Relaxed structures from a DFT study of SiCl4 adsorbed on GaN(0001), with three Cl for every four top Ga atoms

They can include metastable forms and reference structures, such as a clean host or a free molecule. Learned potentials proposed many of the starting structures, and made any amorphous part.

A slab (Cl13Ga48H9N48Si), relaxed in r2SCAN+rVV10 with the first 57 atoms held:
119
Lattice="11.0056 0 0 -5.5028 9.5311 0 0 0 33" pbc="T T F"
H 1.829 0.009 5
H -0.906 1.589 5
H 1.829 3.167 5
H 7.332 3.187 5
H 4.597 4.766 5
H 7.332 6.345 5
H 1.829 6.364 5
H -0.906 7.943 5
H 1.829 9.522 5
N 7.339 0.003 6.02
N 4.586 1.589 5.954
N 10.085 1.589 6.02
N 1.836 3.18 6.02
N 7.339 3.174 6.02
N -0.917 4.766 5.954
N 4.582 4.766 6.02
N -3.667 6.357 6.02
N 1.836 6.351 6.02
N -0.921 7.943 6.02
N 4.586 7.943 5.954
N -3.667 9.528 6.02
Ga 3.708 0.068 6.603
Ga 0.917 1.589 6.639
Ga 6.341 1.589 6.603
Ga 3.708 3.109 6.603
Ga -1.795 3.245 6.603
Ga 0.838 4.766 6.603
Ga 6.42 4.766 6.639
Ga -1.795 6.286 6.603
Ga 3.708 6.422 6.603
Ga 0.917 7.943 6.639
Ga 6.341 7.943 6.603
Ga 3.708 9.463 6.603
N 3.668 0 8.56
N 9.171 0 8.56
N 0.917 1.589 8.56
N 6.42 1.589 8.56
N -1.834 3.177 8.56
N 3.668 3.177 8.56
N 0.917 4.766 8.56
N 6.42 4.766 8.56
N -1.834 6.354 8.56
N 3.668 6.354 8.56
N -4.586 7.943 8.56
N 0.917 7.943 8.56
Ga 1.834 0 9.198
Ga 7.337 0 9.198
Ga -0.917 1.589 9.198
Ga 4.586 1.589 9.198
Ga 1.834 3.177 9.198
Ga 7.337 3.177 9.198
Ga -0.917 4.766 9.198
Ga 4.586 4.766 9.198
Ga -3.668 6.354 9.198
Ga 1.834 6.354 9.198
Ga -0.917 7.943 9.198
Ga 4.586 7.943 9.198
N -0.912 1.623 11.149
N 4.599 1.592 11.144
N 1.862 3.155 11.147
N 7.332 3.171 11.146
N -0.927 4.775 11.143
N 4.583 4.773 11.145
N 1.809 6.338 11.128
N -3.66 6.353 11.144
N 4.583 7.93 11.144
N -0.919 7.973 11.127
N -3.702 9.52 11.147
N 1.863 9.519 11.129
Ga 3.639 0.026 11.771
Ga 9.209 0.011 11.776
Ga 0.917 1.589 11.818
Ga 6.438 1.56 11.782
Ga -1.848 3.205 11.82
Ga 3.7 3.175 11.82
Ga 0.909 4.728 11.77
Ga 6.42 4.766 11.782
Ga -1.818 6.384 11.779
Ga 3.636 6.354 11.779
Ga 0.917 7.945 11.75
Ga 6.404 7.917 11.82
N 9.26 0.02 13.706
N 3.604 0.062 13.699
N 6.486 1.505 13.728
N 0.895 4.679 13.696
N 6.42 4.767 13.709
N 3.563 6.34 13.724
N -1.793 6.453 13.723
N 0.917 7.946 13.678
N 0.918 1.59 13.77
N 3.752 3.172 13.794
N -1.872 3.252 13.793
N 6.376 7.873 13.791
Ga 1.722 6.315 14.324
Ga -0.896 8.06 14.332
Ga 1.926 9.455 14.338
Ga -0.915 1.643 14.408
Ga 4.67 1.552 14.441
Ga 1.881 3.15 14.409
Ga 7.284 3.171 14.398
Ga 4.606 4.816 14.397
Ga -0.928 4.857 14.437
Ga -3.633 6.313 14.398
Ga 4.517 7.883 14.444
Ga -3.717 9.505 14.407
Cl 0.455 6.017 16.228
Cl -0.548 9.313 16.246
Cl 6.069 2.873 16.304
Cl -2.762 5.437 16.312
Cl 4.937 6.051 16.299
Cl 2.789 8.539 16.26
Cl -1.122 2.034 16.534
Cl 2.309 3.153 16.538
Cl -3.962 9.151 16.537
Cl -0.318 4.183 19.284
Cl 2.314 6.181 19.342
Cl -0.743 7.453 19.384
Si 0.42 5.919 20.011
Cl 0.424 5.863 22.031

A slab (Cl13Ga48H9N48Si), relaxed in r2SCAN+rVV10 with the first 57 atoms held:
119
Lattice="11.0056 0 0 -5.5028 9.5311 0 0 0 33" pbc="T T F"
H 1.829 0.009 5
H -0.906 1.589 5
H 1.829 3.167 5
H 7.332 3.187 5
H 4.597 4.766 5
H 7.332 6.345 5
H 1.829 6.364 5
H -0.906 7.943 5
H 1.829 9.522 5
N 7.339 0.003 6.02
N 4.586 1.589 5.954
N 10.085 1.589 6.02
N 1.836 3.18 6.02
N 7.339 3.174 6.02
N -0.917 4.766 5.954
N 4.582 4.766 6.02
N -3.667 6.357 6.02
N 1.836 6.351 6.02
N -0.921 7.943 6.02
N 4.586 7.943 5.954
N -3.667 9.528 6.02
Ga 3.708 0.068 6.603
Ga 0.917 1.589 6.639
Ga 6.341 1.589 6.603
Ga 3.708 3.109 6.603
Ga -1.795 3.245 6.603
Ga 0.838 4.766 6.603
Ga 6.42 4.766 6.639
Ga -1.795 6.286 6.603
Ga 3.708 6.422 6.603
Ga 0.917 7.943 6.639
Ga 6.341 7.943 6.603
Ga 3.708 9.463 6.603
N 3.668 0 8.56
N 9.171 0 8.56
N 0.917 1.589 8.56
N 6.42 1.589 8.56
N -1.834 3.177 8.56
N 3.668 3.177 8.56
N 0.917 4.766 8.56
N 6.42 4.766 8.56
N -1.834 6.354 8.56
N 3.668 6.354 8.56
N -4.586 7.943 8.56
N 0.917 7.943 8.56
Ga 1.834 0 9.198
Ga 7.337 0 9.198
Ga -0.917 1.589 9.198
Ga 4.586 1.589 9.198
Ga 1.834 3.177 9.198
Ga 7.337 3.177 9.198
Ga -0.917 4.766 9.198
Ga 4.586 4.766 9.198
Ga -3.668 6.354 9.198
Ga 1.834 6.354 9.198
Ga -0.917 7.943 9.198
Ga 4.586 7.943 9.198
N 1.844 0.002 11.145
N 7.312 0.019 11.129
N 4.576 1.579 11.145
N 10.086 1.58 11.144
N 1.83 3.186 11.144
N 7.364 3.199 11.148
N 4.593 4.732 11.147
N -0.903 4.763 11.144
N 1.862 6.369 11.129
N 7.307 6.367 11.148
N -0.919 7.912 11.13
N 4.583 7.957 11.143
Ga 9.137 0.001 11.78
Ga 0.919 1.59 11.778
Ga 6.411 1.627 11.776
Ga -1.803 3.178 11.817
Ga 3.656 3.151 11.819
Ga 0.935 4.796 11.779
Ga 6.421 4.767 11.817
Ga -1.861 6.328 11.777
Ga 3.707 6.343 11.771
Ga 0.917 7.945 11.754
Ga -4.601 7.969 11.819
Ga -1.817 9.502 11.782
N 9.065 0.014 13.725
N 0.921 1.592 13.704
N 6.395 1.677 13.706
N 0.983 4.854 13.725
N -1.894 6.287 13.708
N 3.758 6.333 13.698
N 0.917 7.947 13.681
N -1.791 9.432 13.729
N 3.632 3.107 13.79
N -1.75 3.179 13.787
N 6.421 4.768 13.768
N -4.628 8.014 13.789
Ga 7.226 0.043 14.341
Ga 1.928 6.435 14.329
Ga -0.894 7.825 14.339
Ga 1.869 0.045 14.394
Ga 4.571 1.502 14.446
Ga 10.111 1.537 14.388
Ga 1.782 3.188 14.392
Ga 7.386 3.209 14.405
Ga 4.588 4.713 14.408
Ga -0.831 4.794 14.444
Ga 7.29 6.382 14.409
Ga 4.517 8 14.441
Cl 2.819 7.36 16.242
Cl 10.477 0.318 16.287
Cl 6.011 0.358 16.267
Cl 2.77 0.975 16.291
Cl 0.539 3.509 16.293
Cl -0.539 6.623 16.264
Cl 7.834 3.268 16.531
Cl 4.391 4.327 16.536
Cl 7.04 6.764 16.535
Cl 8.512 1.013 19.315
Cl 4.664 7.681 19.31
Cl 1.369 7.694 19.593
Si 3.075 8.672 20.077
Cl 3.252 8.765 22.089
